Relaxed point defects in Ba2SbInSe5 (Cmc21)

Each is one defect in a periodic cell, named by the atoms that it adds and removes. Nearby atoms may have rearranged, and its site needn't be the most stable one. Unless it was free, the lattice is the bulk crystal's, which may come from another functional.

One interstitial In atom (Ba12In7Sb6Se30, charge +2, atomic moments summing to 0.6 μB), loosely relaxed in r2SCAN+rVV10:
55
Lattice="-6.4555 -9.5136 0 6.4555 -9.5136 0 0 0 13.1552" pbc="T T T"
Ba -0.023 -16.817 0.047
Ba 2.174 -7.307 0.045
Se 0.124 -13.555 0.239
Se -2.156 -4.141 0.238
Se 2.031 -4.046 0.23
Sb -2.152 -13.347 1.516
Se -2.149 -10.422 1.712
Se 2.158 -10.297 1.719
Se -0.006 -0.789 1.714
Sb 2.286 -13.641 2.128
Sb -0.135 -4.13 2.123
Se -4.271 -6.73 2.433
Se -0.031 -6.734 2.433
Se 4.303 -6.621 2.587
In -4.341 -10.665 3.182
In 0.037 -10.668 3.185
In 4.304 -10.611 3.177
Se -2.139 -3.598 4.141
In -2.156 -14.01 4.274
Se 0.323 -13.108 4.266
Se 1.827 -3.584 4.273
Ba -2.152 -7.025 4.946
Ba 0.123 -16.697 5.039
Ba 2.026 -7.193 5.034
Se -4.221 -9.487 5.436
Se -0.084 -9.493 5.441
Se 4.308 -9.431 5.432
Ba 2.194 -11.614 6.624
Ba -0.043 -2.103 6.628
Se -2.16 -14.919 6.743
Ba -2.158 -11.545 6.817
Se 2.268 -14.866 6.937
Se -0.101 -5.361 6.942
Se 0.009 -18.16 8.314
Se 2.153 -8.643 8.313
Se -2.147 -8.59 8.36
Sb -2.148 -5.305 8.741
Sb 0.133 -14.852 8.824
Sb 2.03 -5.343 8.824
Se 0.085 -12.247 9.049
Se 4.302 -12.219 9.049
Se -4.39 -12.25 9.053
In -4.323 -8.316 9.79
In 0.025 -8.316 9.789
In 4.308 -8.267 9.754
Se -2.135 -15.316 10.729
Se 1.983 -15.349 10.794
Se 0.169 -5.832 10.794
Ba -2.152 -11.863 11.38
Ba 2.191 -11.83 11.53
Ba -0.038 -2.318 11.531
Se -4.31 -9.516 12.035
Se 0 -9.519 12.035
Se 4.301 -9.464 12.013
Ba -2.15 -7.356 13.151

Se in place of one Ba atom (Ba11In6Sb6Se31, charge +2), loosely relaxed in r2SCAN+rVV10:
54
Lattice="-6.4555 -9.5136 0 6.4555 -9.5136 0 0 0 13.1552" pbc="T T T"
Ba -2.24 -7.443 0.087
Ba 2.246 -7.437 0.069
Se -0.012 -13.747 0.182
Se -2.112 -4.203 0.328
Se 2.122 -4.194 0.339
Se -2.14 -10.428 1.724
Se 2.151 -10.408 1.722
Se 0.006 -0.937 1.671
Sb -0.006 -4.212 2.09
Sb -2.313 -13.786 2.337
Sb 2.319 -13.767 2.353
Se 0.005 -6.823 2.441
Se -4.316 -6.789 2.509
Se 4.325 -6.809 2.493
In -4.329 -10.719 3.141
In 4.336 -10.698 3.142
In 0.006 -10.715 3.197
Se 0.022 -13.179 4.232
Se -2.232 -3.684 4.238
Se 2.244 -3.706 4.239
Ba 2.159 -7.115 4.944
Ba 0.004 -16.58 4.95
Ba -2.151 -7.12 4.951
Se -4.305 -9.493 5.386
Se 0.009 -9.468 5.432
Se 4.315 -9.483 5.394
Ba -2.139 -11.643 6.57
Ba 2.156 -11.645 6.568
Ba 0.001 -2.102 6.563
Se -2.194 -14.901 6.953
Se 2.221 -14.907 6.968
Se -0.004 -5.387 7.064
Se 0.006 -18.121 8.211
Se -2.148 -8.607 8.302
Se 2.164 -8.605 8.293
Sb 0.007 -14.79 8.585
Sb -2.108 -5.301 8.808
Sb 2.125 -5.309 8.79
Se -4.337 -12.242 9.03
Se 0.01 -12.242 9.039
Se 4.34 -12.237 9.039
In -4.335 -8.511 9.728
In 4.345 -8.511 9.727
In 0.01 -8.37 9.786
Se -2.009 -15.387 10.731
Se 2.019 -15.382 10.732
Se 0.017 -5.885 10.777
Ba -2.216 -11.881 11.574
Ba 2.218 -11.873 11.594
Ba 0.003 -2.43 11.611
Se -0.004 -9.574 12.026
Se -4.394 -9.521 12.02
Se 4.388 -9.528 12.015
Se 0.004 -15.785 12.203

Se in place of one Ba atom (Ba11In6Sb6Se31, charge -2), loosely relaxed in r2SCAN+rVV10:
54
Lattice="-6.4555 -9.5136 0 6.4555 -9.5136 0 0 0 13.1552" pbc="T T T"
Ba -2.094 -7.36 0.008
Se -2.264 -4.098 0.249
Se -0.03 -13.629 0.291
Se 2.269 -4.114 0.266
Se -0.007 -0.858 1.623
Se -2.119 -10.343 1.722
Se 2.161 -10.309 1.716
Sb -2.086 -13.722 2.127
Sb 2.186 -13.729 2.132
Sb 0.048 -4.121 2.117
Se 4.397 -6.78 2.336
Se -4.314 -6.781 2.357
Se 0.04 -6.732 2.392
In 4.332 -10.713 3.123
In -4.324 -10.603 3.137
In 0.019 -10.743 3.193
Se -2.06 -3.707 4.094
Se 1.931 -3.588 4.058
Se 0.007 -13.118 4.268
Ba 2.286 -7.24 4.734
Ba -2.248 -7.079 4.851
Se 4.321 -9.599 5.384
Se -4.361 -9.42 5.378
Se 0.028 -9.383 5.382
Se -2.863 -14.45 6.429
Ba 2.163 -11.739 6.518
Ba 0.026 -2.153 6.514
Ba -2.115 -11.412 6.589
Se -1.202 -16.091 6.762
Se 2.333 -14.966 6.941
Se -0.053 -5.422 6.874
Se 2.197 -8.698 8.241
Se -2.055 -8.617 8.347
Se 0.197 -18.322 8.423
Sb -2.112 -5.347 8.721
Sb 2.069 -5.338 8.686
Sb 0.242 -15.07 8.777
Se -0.005 -12.418 8.92
Se -4.355 -12.254 9.044
Se 4.337 -12.238 9.003
In 4.374 -8.346 9.661
In 0.116 -8.318 9.773
In -4.154 -8.394 9.882
Se -2.08 -15.426 10.675
Se 2.317 -15.491 10.939
Se 0.126 -5.91 10.875
Ba -2.116 -12.023 11.468
Ba 2.15 -11.984 11.473
Ba 0.002 -2.472 11.582
Se 4.3 -9.588 11.916
Se 0.022 -9.616 11.968
Se -4.234 -9.66 12.083
Ba 0.034 -16.888 13.098
Ba 2.222 -7.348 13.1

Se in place of one Ba atom (Ba11In6Sb6Se31, charge -4), relaxed in r2SCAN+rVV10:
54
Lattice="-6.4555 -9.5136 0 6.4555 -9.5136 0 0 0 13.1552" pbc="T T T"
Se 0.004 -13.588 0.255
Se -2.17 -4.039 0.272
Se 2.168 -4.036 0.269
Se -0.001 -0.829 1.729
Se -2.187 -10.195 1.795
Se 2.184 -10.184 1.804
Sb -2.141 -13.636 2.114
Sb 2.112 -13.641 2.111
Sb -0.016 -4.093 2.118
Se -4.348 -6.69 2.293
Se 4.348 -6.688 2.295
Se -0.004 -6.696 2.443
In -4.327 -10.633 3.237
In -0.005 -10.573 3.22
In 4.323 -10.626 3.242
Se -2.118 -3.641 4.137
Se 2.139 -3.646 4.136
Se -0.002 -12.993 4.156
Ba -2.343 -7.136 4.835
Ba 2.338 -7.139 4.828
Se 0.004 -15.924 5.346
Se -4.348 -9.528 5.51
Se 4.343 -9.528 5.519
Se -0.002 -9.338 5.478
Ba 0.002 -2.249 6.529
Ba -2.139 -11.677 6.566
Ba 2.138 -11.681 6.573
Se 0.003 -5.492 6.933
Se -2.623 -14.875 6.964
Se 2.619 -14.882 6.969
Sb -0.002 -15.325 7.746
Se -2.135 -8.704 8.389
Se 2.143 -8.711 8.392
Se 0.01 -18.55 8.567
Se -0.002 -12.482 8.816
Sb -2.07 -5.357 8.833
Sb 2.079 -5.361 8.834
Se -4.367 -12.237 9.031
Se 4.365 -12.232 9.027
In -4.285 -8.341 9.847
In 4.298 -8.349 9.842
In 0.004 -8.327 9.869
Se -2.173 -15.469 10.847
Se 2.184 -15.463 10.852
Se 0.003 -5.996 11.105
Ba -2.101 -12.057 11.342
Ba 2.104 -12.051 11.339
Ba 0 -2.381 11.52
Se -0.002 -9.692 12.043
Se -4.232 -9.641 12.065
Se 4.227 -9.641 12.066
Ba 0.001 -16.861 13.06
Ba -2.161 -7.338 13.133
Ba 2.164 -7.328 13.132

Se in place of one Ba atom (Ba11In6Sb6Se31, charge +1, atomic moments summing to 0.7 μB), loosely relaxed in r2SCAN+rVV10:
54
Lattice="-6.4555 -9.5136 0 6.4555 -9.5136 0 0 0 13.1552" pbc="T T T"
Ba 2.241 -7.412 0.039
Ba -2.263 -7.431 0.104
Se 0.123 -13.837 0.205
Se -2.103 -4.186 0.325
Se 2.046 -4.172 0.368
Se -2.174 -10.407 1.711
Se 2.131 -10.409 1.687
Se -0.016 -0.926 1.687
Sb -0.058 -4.211 2.113
Sb -2.333 -13.798 2.308
Sb 2.226 -13.722 2.318
Se -4.315 -6.751 2.546
Se 0.01 -6.821 2.462
Se 4.255 -6.808 2.546
In -4.349 -10.721 3.145
In 4.298 -10.682 3.148
In -0.014 -10.671 3.16
Se 0.057 -13.17 4.13
Se 2.306 -3.689 4.239
Se -2.31 -3.643 4.219
Ba 0.004 -16.62 4.941
Ba -2.186 -7.126 4.942
Ba 2.132 -7.053 5.084
Se -4.319 -9.515 5.399
Se 0.003 -9.469 5.412
Se 4.275 -9.47 5.401
Ba 2.126 -11.666 6.588
Ba -2.129 -11.631 6.601
Ba -0.033 -2.086 6.611
Se -0.247 -5.325 6.844
Se -1.973 -14.858 6.865
Se 2.138 -14.913 6.942
Se -0.008 -18.114 8.276
Se 2.18 -8.697 8.307
Se -2.147 -8.616 8.283
Sb -0.036 -14.841 8.67
Sb -2.082 -5.305 8.667
Sb 2.197 -5.361 8.804
Se -4.303 -12.268 9.037
Se 4.308 -12.237 9.023
Se -0.012 -12.248 9.062
In -4.313 -8.481 9.737
In 0.021 -8.377 9.751
In 4.326 -8.385 9.809
Se -2.371 -15.346 10.65
Se 0.176 -5.87 10.676
Se 2.217 -15.405 10.785
Ba -2.196 -11.971 11.592
Ba 2.198 -11.859 11.554
Ba -0.013 -2.423 11.564
Se -4.367 -9.56 12.01
Se -0.043 -9.554 12.012
Se 4.368 -9.544 12.038
Se 0.607 -15.959 12.501

Se in place of one Ba atom (Ba11In6Sb6Se31, charge -3, atomic moments summing to 0.6 μB), relaxed in r2SCAN+rVV10:
54
Lattice="-6.4555 -9.5136 0 6.4555 -9.5136 0 0 0 13.1552" pbc="T T T"
Se 0.006 -13.603 0.254
Se -2.16 -4.052 0.261
Se 2.163 -4.047 0.261
Se 0.003 -0.841 1.718
Se -2.181 -10.188 1.78
Se 2.185 -10.186 1.778
Sb -2.143 -13.63 2.115
Sb 2.119 -13.636 2.112
Sb -0.012 -4.082 2.119
Se -4.35 -6.684 2.361
Se 0.001 -6.694 2.415
Se 4.349 -6.679 2.354
In -4.325 -10.608 3.233
In 0.002 -10.557 3.189
In 4.325 -10.611 3.232
Se 0.006 -12.973 4.124
Se -2.115 -3.63 4.136
Se 2.136 -3.627 4.137
Ba -2.26 -7.138 4.839
Ba 2.271 -7.136 4.837
Se -4.354 -9.475 5.494
Se 4.346 -9.488 5.496
Se 0.005 -9.372 5.476
Se -0.084 -15.85 5.602
Ba -2.158 -11.682 6.516
Ba 2.163 -11.684 6.525
Ba 0.003 -2.227 6.525
Se -2.534 -14.914 6.93
Se 2.53 -14.915 6.92
Se -0.001 -5.497 6.918
Sb 0.012 -15.194 8.073
Se -2.146 -8.724 8.365
Se 2.154 -8.725 8.369
Se 0.01 -18.515 8.534
Se 0 -12.493 8.805
Sb -2.099 -5.413 8.801
Sb 2.092 -5.421 8.826
Se -4.344 -12.299 9.014
Se 4.344 -12.291 9.007
In -4.289 -8.377 9.847
In 0.002 -8.366 9.821
In 4.303 -8.38 9.842
Se -2.165 -15.476 10.825
Se 2.165 -15.473 10.825
Se 0.014 -5.968 10.975
Ba -2.115 -12.054 11.379
Ba 2.122 -12.048 11.376
Ba 0.002 -2.39 11.5
Se -0.004 -9.672 12.02
Se -4.234 -9.641 12.073
Se 4.234 -9.641 12.071
Ba 0.002 -16.871 13.11
Ba -2.162 -7.317 13.129
Ba 2.167 -7.317 13.127

Se in place of one Sb atom (Ba12In6Sb5Se31, charge +1), loosely relaxed in r2SCAN+rVV10:
54
Lattice="-6.4555 -9.5136 0 6.4555 -9.5136 0 0 0 13.1552" pbc="T T T"
Ba 0.001 -16.871 0.002
Ba -2.147 -7.384 0.007
Ba 2.142 -7.392 0.014
Se 0.006 -13.639 0.343
Se 2.144 -4.159 0.319
Se -2.148 -4.149 0.328
Se -2.155 -10.37 1.705
Se 2.159 -10.373 1.709
Se 0.001 -0.857 1.719
Sb -2.151 -13.663 2.175
Sb 2.141 -13.662 2.178
Sb -0.006 -4.166 2.175
Se -4.292 -6.755 2.445
Se 4.293 -6.755 2.443
Se -0.004 -6.767 2.464
In -4.301 -10.687 3.18
In -0.002 -10.68 3.166
In 4.304 -10.69 3.182
Se -0.004 -13.132 4.214
Se -2.146 -3.639 4.243
Se 2.175 -3.632 4.242
Ba 0 -16.585 4.923
Ba -2.161 -7.043 4.997
Ba 2.16 -7.049 4.986
Se -4.299 -9.445 5.412
Se 0.002 -9.439 5.405
Se 4.305 -9.447 5.413
Ba 2.154 -11.654 6.548
Ba -2.149 -11.654 6.55
Ba 0.004 -2.135 6.571
Se 0.019 -5.372 6.913
Se -2.009 -14.888 6.984
Se 2.017 -14.883 6.976
Se 0.005 -18.064 8.229
Se -2.147 -8.672 8.276
Se 2.158 -8.67 8.279
Se -0.001 -14.9 8.722
Sb -2.15 -5.337 8.759
Sb 2.148 -5.336 8.761
Se 0.004 -12.5 9.04
Se -4.301 -12.255 9.032
Se 4.304 -12.255 9.03
In -4.312 -8.346 9.715
In 0.003 -8.325 9.727
In 4.322 -8.342 9.717
Se -1.978 -15.36 10.67
Se 2.02 -15.362 10.667
Se -0.007 -5.885 10.785
Ba -2.169 -11.991 11.584
Ba 2.172 -11.986 11.584
Ba -0.001 -2.447 11.574
Se -0.006 -9.607 11.934
Se -4.309 -9.549 11.962
Se 4.3 -9.546 11.964

Se in place of one In atom (Ba12In5Sb6Se31, charge +1), relaxed in r2SCAN+rVV10:
54
Lattice="-6.4555 -9.5136 0 6.4555 -9.5136 0 0 0 13.1552" pbc="T T T"
Ba -2.171 -7.388 0.009
Ba 2.167 -7.392 0.011
Se 0.005 -13.593 0.35
Se 2.234 -4.152 0.319
Se -2.235 -4.142 0.325
Se -2.291 -10.41 1.744
Se -0.002 -0.795 1.706
Se 2.277 -10.388 1.761
Sb -2.228 -13.624 2.102
Sb 2.207 -13.626 2.093
Sb -0.011 -4.154 2.247
Se -4.321 -6.719 2.441
Se 4.318 -6.72 2.441
Se -0.007 -6.759 2.472
In -4.384 -10.67 3.204
In 4.377 -10.663 3.207
Se -0.014 -10.638 3.246
Se -2.024 -3.633 4.202
Se 2.043 -3.64 4.2
Se -0.004 -12.801 4.261
Ba -0.003 -16.665 4.96
Ba -2.195 -7 4.969
Ba 2.186 -7.013 4.957
Se -4.28 -9.464 5.443
Se -0.004 -9.477 5.359
Se 4.286 -9.464 5.451
Ba -2.202 -11.675 6.628
Ba 2.2 -11.674 6.626
Ba 0.002 -2.173 6.594
Se -2.08 -14.894 6.843
Se 2.073 -14.888 6.834
Se 0.011 -5.426 6.895
Se 0.006 -18.183 8.274
Se -2.131 -8.684 8.285
Se 2.137 -8.683 8.283
Sb 0.009 -14.9 8.706
Sb 2.148 -5.388 8.747
Sb -2.123 -5.392 8.753
Se -4.333 -12.303 9.05
Se 0.001 -12.281 8.997
Se 4.338 -12.307 9.049
In -4.302 -8.367 9.747
In 4.311 -8.367 9.745
In 0.002 -8.386 9.767
Se -0.008 -5.887 10.744
Se -2.196 -15.428 10.765
Se 2.213 -15.427 10.764
Ba -2.138 -11.983 11.502
Ba 2.141 -11.976 11.501
Ba 0.001 -2.478 11.601
Se -4.312 -9.598 11.988
Se -0.005 -9.584 12.017
Se 4.306 -9.596 11.988
Ba 0 -16.843 13.121

Ba in place of one Se atom (Ba13In6Sb6Se29, charge +2), loosely relaxed in r2SCAN+rVV10:
54
Lattice="-6.4555 -9.5136 0 6.4555 -9.5136 0 0 0 13.1552" pbc="T T T"
Ba -2.054 -7.324 0.003
Ba 2.04 -7.313 0.055
Se 0 -13.562 0.205
Se -1.999 -4.055 0.331
Se 2.019 -4.055 0.329
Se 2.146 -10.299 1.748
Se -2.15 -10.274 1.772
Se 0.003 -0.783 1.781
Sb 2.127 -13.567 2.064
Sb -2.14 -13.546 2.06
Sb -0.003 -4.139 2.147
Se -4.194 -6.671 2.294
Se 4.212 -6.654 2.288
Se -0.02 -6.734 2.517
In 4.296 -10.747 3.145
In -4.303 -10.712 3.178
In 0.004 -10.587 3.214
Se 0.016 -13.121 4.098
Se -2.375 -3.675 4.205
Se 2.404 -3.645 4.21
Ba -0.001 -16.357 4.394
Ba 2.201 -7.09 4.947
Ba -2.199 -7.11 4.989
Se 4.347 -9.506 5.398
Se -4.393 -9.486 5.454
Se 0.018 -9.464 5.505
Ba 0.01 -2.646 6.253
Ba 2.136 -11.782 6.558
Ba -2.118 -11.75 6.564
Se 0.024 -5.684 6.918
Se 1.896 -15.156 6.993
Se -1.917 -15.126 6.992
Ba -0.083 -17.909 7.407
Se 2.261 -8.782 8.442
Se -2.25 -8.767 8.486
Sb -2.105 -5.431 8.82
Sb 2.139 -5.419 8.772
Se -4.354 -12.305 8.905
Se 4.387 -12.29 8.915
Sb 0.058 -14.832 8.986
Se 0.012 -12.275 9.061
In 0 -8.415 9.754
In -4.351 -8.298 10.071
In 4.182 -8.274 10.139
Se -0.005 -5.878 10.702
Se 2.413 -15.251 10.905
Se -2.405 -15.291 10.95
Ba -2.197 -11.869 11.516
Ba 2.214 -11.896 11.528
Ba 0.022 -2.371 11.502
Se 0.019 -9.582 12.024
Se -4.284 -9.554 12.293
Se 4.304 -9.569 12.293
Ba 0.009 -16.775 13.102

Ba in place of one Se atom (Ba13In6Sb6Se29, charge +4), loosely relaxed in r2SCAN+rVV10:
54
Lattice="-6.4555 -9.5136 0 6.4555 -9.5136 0 0 0 13.1552" pbc="T T T"
Ba 0.005 -16.953 0.007
Se -2.089 -4.16 0.216
Se 2.09 -4.17 0.204
Ba -0.003 -12.521 0.686
Se 0.009 -0.902 1.655
Se -2.082 -10.295 1.847
Se 2.101 -10.283 1.839
Sb -0.01 -4.222 1.98
Sb -2.626 -13.804 2.243
Sb 2.596 -13.774 2.286
Se 0.002 -6.789 2.412
Se -4.267 -6.766 2.469
Se 4.25 -6.792 2.459
In -4.332 -10.59 3.158
In 4.346 -10.577 3.156
In 0.012 -10.477 3.473
Se 0.034 -13.091 4.03
Se -2.153 -3.7 4.123
Se 2.181 -3.691 4.113
Ba -2.137 -7.163 4.996
Ba 2.134 -7.158 4.996
Ba 0 -16.521 5.068
Se -4.316 -9.483 5.43
Se 4.324 -9.478 5.431
Se 0.004 -9.437 5.741
Ba -2.163 -11.791 6.467
Ba 2.18 -11.781 6.475
Ba 0.002 -2.14 6.472
Se -2.248 -15.016 6.949
Se 2.253 -15.006 6.944
Se 0.013 -5.453 6.892
Se 0.011 -18.166 8.349
Se -2.198 -8.872 8.476
Se 2.225 -8.846 8.478
Sb -2.094 -5.443 8.707
Sb 2.114 -5.438 8.697
Sb 0.025 -14.918 8.816
Se -4.445 -12.342 8.815
Se 4.454 -12.35 8.827
Se 0.01 -12.3 8.857
In 0.009 -8.417 9.797
In -4.345 -8.244 9.836
In 4.372 -8.219 9.839
Se 2.01 -15.251 10.906
Se -1.967 -15.238 10.93
Se -0.009 -6.016 10.851
Ba -2.33 -11.761 10.969
Ba 2.342 -11.765 10.987
Ba 0.005 -2.423 11.408
Se 4.353 -9.555 12.04
Se 0.004 -9.767 12.05
Se -4.342 -9.56 12.05
Ba -2.127 -7.43 13.12
Ba 2.128 -7.436 13.107

Ba in place of one Se atom (Ba13In6Sb6Se29, charge +3, atomic moments summing to 0.5 μB), loosely relaxed in r2SCAN+rVV10:
54
Lattice="-6.4555 -9.5136 0 6.4555 -9.5136 0 0 0 13.1552" pbc="T T T"
Ba -2.026 -7.339 0.005
Se -0.028 -13.648 0.224
Se -1.913 -4.129 0.343
Se 2.155 -4.026 0.39
Ba 2.165 -7.183 0.455
Se -2.09 -10.315 1.69
Se 2.232 -10.287 1.707
Se 0.056 -0.814 1.733
Sb 2.195 -13.637 2.134
Sb -2.032 -13.567 2.151
Sb 0.045 -4.081 2.19
Se -4.213 -6.715 2.344
Se 4.434 -6.668 2.479
Se -0.033 -6.681 2.584
In 0.069 -10.606 3.139
In -4.238 -10.672 3.187
In 4.36 -10.659 3.173
Se 0.146 -13.119 4.102
Se -2.299 -3.605 4.177
Se 2.385 -3.625 4.229
Ba 0.126 -16.512 4.749
Ba -2.186 -7.124 4.957
Ba 2.232 -7.009 4.982
Se 0.05 -9.441 5.398
Se -4.34 -9.493 5.474
Se 4.452 -9.434 5.472
Ba 0.097 -2.417 6.3
Ba -2.038 -11.781 6.517
Ba 2.177 -11.689 6.496
Se -0.073 -5.511 6.841
Se -1.895 -15.101 7.001
Se 2.072 -14.931 6.951
Se -2.341 -8.743 8.107
Se 1.936 -8.755 8.163
Ba 5.217 -8.537 8.51
Sb 2.217 -5.373 8.707
Sb -2.014 -5.225 8.699
Sb 0.28 -14.849 8.85
Se -4.237 -12.304 8.94
Se 4.433 -12.117 8.931
Se 0.129 -12.302 9.087
In -0.309 -8.238 9.464
In -4.261 -8.263 9.781
In 2.562 -8.519 10.628
Se 0.035 -5.896 10.653
Se 3.891 -6.215 10.801
Se 2.403 -15.346 10.865
Ba -2.103 -11.985 11.531
Ba 0.126 -2.522 11.522
Ba 2.306 -12.127 11.667
Se 4.468 -9.636 11.835
Se 0.31 -9.427 11.777
Se -4.203 -9.564 11.988
Ba 0.043 -16.861 13.1

Ba in place of one Se atom (Ba13In6Sb6Se29, charge +1, atomic moments summing to 0.6 μB), loosely relaxed in r2SCAN+rVV10:
54
Lattice="-6.4555 -9.5136 0 6.4555 -9.5136 0 0 0 13.1552" pbc="T T T"
Se 0.002 -13.571 0.213
Se -1.997 -4.056 0.337
Se 2.001 -4.061 0.338
Se 2.129 -10.31 1.746
Se -2.152 -10.29 1.762
Se 0.008 -0.794 1.782
Sb -2.144 -13.555 2.062
Sb 2.124 -13.572 2.072
Sb -0.007 -4.151 2.153
Se -4.201 -6.679 2.296
Se 4.205 -6.663 2.286
Se -0.013 -6.749 2.506
In 4.288 -10.756 3.134
In -4.296 -10.729 3.178
In -0.007 -10.598 3.21
Se 0.01 -13.131 4.106
Se -2.388 -3.668 4.228
Se 2.408 -3.654 4.229
Ba -0.002 -16.369 4.391
Ba -2.198 -7.102 5.011
Ba 2.192 -7.09 4.975
Se -4.381 -9.492 5.44
Se 4.345 -9.501 5.375
Se 0.008 -9.467 5.491
Ba 0.009 -2.626 6.284
Ba -2.12 -11.738 6.594
Ba 2.135 -11.745 6.587
Se 0.022 -5.664 6.914
Se -1.926 -15.1 6.986
Se 1.898 -15.119 6.984
Ba -0.09 -17.85 7.403
Se -2.198 -8.762 8.464
Se 2.218 -8.764 8.45
Sb 2.179 -5.451 8.801
Sb -2.112 -5.439 8.825
Se -4.357 -12.313 8.921
Se 4.388 -12.288 8.923
Sb 0.069 -14.841 9.032
Se 0.013 -12.279 9.078
In 0.007 -8.418 9.757
In -4.395 -8.328 9.995
In 4.33 -8.34 10.07
Se -0.013 -5.871 10.716
Se -2.392 -15.269 10.941
Se 2.401 -15.221 10.9
Ba -2.211 -11.88 11.51
Ba 2.219 -11.874 11.525
Ba 0.011 -2.32 11.514
Se -0.001 -9.59 12.033
Se 4.267 -9.562 12.325
Se -4.261 -9.544 12.275
Ba 0.006 -16.798 13.076
Ba -2.069 -7.327 13.135
Ba 2.056 -7.325 13.154

Ba in place of one Sb atom (Ba13In6Sb5Se30, charge -1), relaxed in r2SCAN+rVV10:
54
Lattice="-6.4555 -9.5136 0 6.4555 -9.5136 0 0 0 13.1552" pbc="T T T"
Se -0.01 -13.625 0.311
Se -2.191 -4.114 0.324
Se 2.202 -4.103 0.331
Se -2.153 -10.345 1.734
Se 2.155 -10.335 1.729
Se 0.003 -0.822 1.678
Sb -2.165 -13.643 2.155
Sb 2.158 -13.637 2.155
Sb -0.006 -4.101 2.172
Se -4.321 -6.729 2.43
Se 0 -6.706 2.417
Se 4.324 -6.737 2.43
In -4.326 -10.657 3.167
In 0.002 -10.675 3.19
In 4.325 -10.649 3.161
Se 0.02 -13.112 4.247
Se -2.093 -3.59 4.176
Se 2.083 -3.595 4.184
Ba -2.135 -7.076 4.893
Ba 2.137 -7.079 4.895
Ba 0 -16.497 4.99
Se -4.328 -9.427 5.403
Se 0.002 -9.444 5.423
Se 4.337 -9.428 5.402
Ba 2.181 -11.652 6.584
Ba -2.172 -11.647 6.587
Ba 0.004 -2.154 6.606
Se -2.358 -14.918 6.783
Se 2.369 -14.931 6.796
Se 0 -5.415 6.864
Se 0.006 -18.143 8.309
Se -2.194 -8.62 8.261
Se 2.204 -8.634 8.267
Sb -2.092 -5.457 8.711
Sb 2.101 -5.456 8.707
Ba -0.002 -14.829 8.866
Se -4.312 -12.323 9.028
Se 4.317 -12.319 9.027
Se 0.005 -11.717 9.029
In 0.002 -8.704 9.726
In -4.288 -8.366 9.785
In 4.297 -8.376 9.786
Se 0.015 -6.07 10.755
Se -2.305 -15.487 10.905
Se 2.304 -15.477 10.909
Ba -2.148 -11.94 11.527
Ba 2.154 -11.946 11.527
Ba 0.002 -2.575 11.517
Se -4.34 -9.631 12.002
Se 4.335 -9.631 12.008
Se 0 -9.591 12.137
Ba 0.001 -16.874 13.134
Ba -2.143 -7.364 13.133
Ba 2.142 -7.355 13.136

Ba in place of one In atom (Ba13In5Sb6Se30, charge -1), loosely relaxed in r2SCAN+rVV10:
54
Lattice="-6.4555 -9.5136 0 6.4555 -9.5136 0 0 0 13.1552" pbc="T T T"
Ba -0.002 -16.859 0.029
Se -0.002 -13.574 0.399
Se -2.08 -4.228 0.356
Se 2.078 -4.227 0.357
Se -2.666 -10.439 1.393
Se 2.659 -10.434 1.4
Se -0.002 -0.981 1.695
Sb -0.013 -4.235 2.114
Sb -2.147 -13.636 2.28
Sb 2.114 -13.632 2.285
Se -0.001 -6.917 2.44
Se -4.299 -6.741 2.484
Se 4.292 -6.745 2.484
Ba -0.007 -10.4 2.802
In -4.391 -10.743 3.202
In 4.387 -10.743 3.204
Se 0.001 -13.291 4.305
Se -2.201 -3.648 4.301
Se 2.213 -3.645 4.302
Ba -0.001 -16.53 4.995
Ba -2.134 -7.057 5.051
Ba 2.132 -7.055 5.05
Se -4.304 -9.449 5.399
Se 4.309 -9.45 5.401
Se 0.004 -9.377 5.693
Ba -2.127 -11.634 6.582
Ba 2.13 -11.632 6.585
Ba 0.002 -2.129 6.581
Se -2.189 -14.88 6.956
Se 2.199 -14.877 6.956
Se 0.006 -5.343 6.954
Se 0.003 -18.074 8.139
Se -2.168 -8.617 8.293
Se 2.173 -8.618 8.293
Sb 0.005 -14.831 8.805
Sb -2.155 -5.342 8.769
Sb 2.159 -5.343 8.766
Se -4.307 -12.246 9.036
Se 4.309 -12.246 9.038
Se 0.001 -12.234 9.086
In -4.359 -8.282 9.661
In 0.002 -8.348 9.747
In 4.363 -8.279 9.66
Se -2.076 -15.367 10.818
Se 2.096 -15.365 10.815
Se 0.009 -5.946 10.848
Ba -2.208 -11.994 11.593
Ba 2.207 -11.99 11.595
Ba 0 -2.504 11.559
Se -4.401 -9.546 11.841
Se 4.391 -9.547 11.839
Se -0.006 -9.622 11.997
Ba -2.213 -7.43 13.117
Ba 2.21 -7.429 13.118

Sb in place of one Se atom (Ba12In6Sb7Se29, charge -1), relaxed in r2SCAN+rVV10:
54
Lattice="-6.4555 -9.5136 0 6.4555 -9.5136 0 0 0 13.1552" pbc="T T T"
Se 0 -13.632 0.305
Se -2.131 -4.09 0.322
Se 2.129 -4.089 0.322
Se -2.129 -10.361 1.695
Se 2.133 -10.359 1.693
Se 0 -0.839 1.712
Sb -2.154 -13.632 2.141
Sb 2.14 -13.634 2.143
Sb -0.008 -4.119 2.159
Se -4.294 -6.731 2.417
Se 4.292 -6.73 2.414
Se -0.002 -6.727 2.455
In -4.283 -10.673 3.149
In 0.001 -10.669 3.175
In 4.282 -10.673 3.15
Se 0.005 -13.125 4.21
Se -2.189 -3.617 4.207
Se 2.198 -3.617 4.206
Ba -0.003 -16.535 4.903
Ba -2.162 -7.042 4.985
Ba 2.158 -7.045 4.981
Se -4.307 -9.444 5.382
Se 0 -9.43 5.404
Se 4.309 -9.444 5.383
Ba 0.001 -2.252 6.474
Ba -2.139 -11.646 6.607
Ba 2.141 -11.642 6.608
Se -2.136 -14.893 6.907
Se 2.14 -14.887 6.901
Se 0.008 -5.46 6.918
Sb 0.007 -18.156 8.136
Se -2.122 -8.676 8.345
Se 2.131 -8.661 8.343
Sb 0.001 -15.046 8.731
Sb -2.186 -5.401 8.773
Sb 2.182 -5.397 8.769
Se -4.337 -12.282 8.992
Se -0.002 -12.269 8.999
Se 4.331 -12.293 8.998
In -4.295 -8.399 9.815
In 0.003 -8.37 9.781
In 4.303 -8.393 9.812
Se -2.197 -15.38 10.828
Se 2.216 -15.382 10.829
Se 0.003 -5.888 10.799
Ba -2.139 -11.974 11.476
Ba 2.138 -11.977 11.478
Ba 0 -2.399 11.511
Se -0.004 -9.581 12.029
Se -4.258 -9.587 12.098
Se 4.248 -9.587 12.092
Ba -0.002 -16.874 13.111
Ba -2.134 -7.337 13.134
Ba 2.131 -7.333 13.132
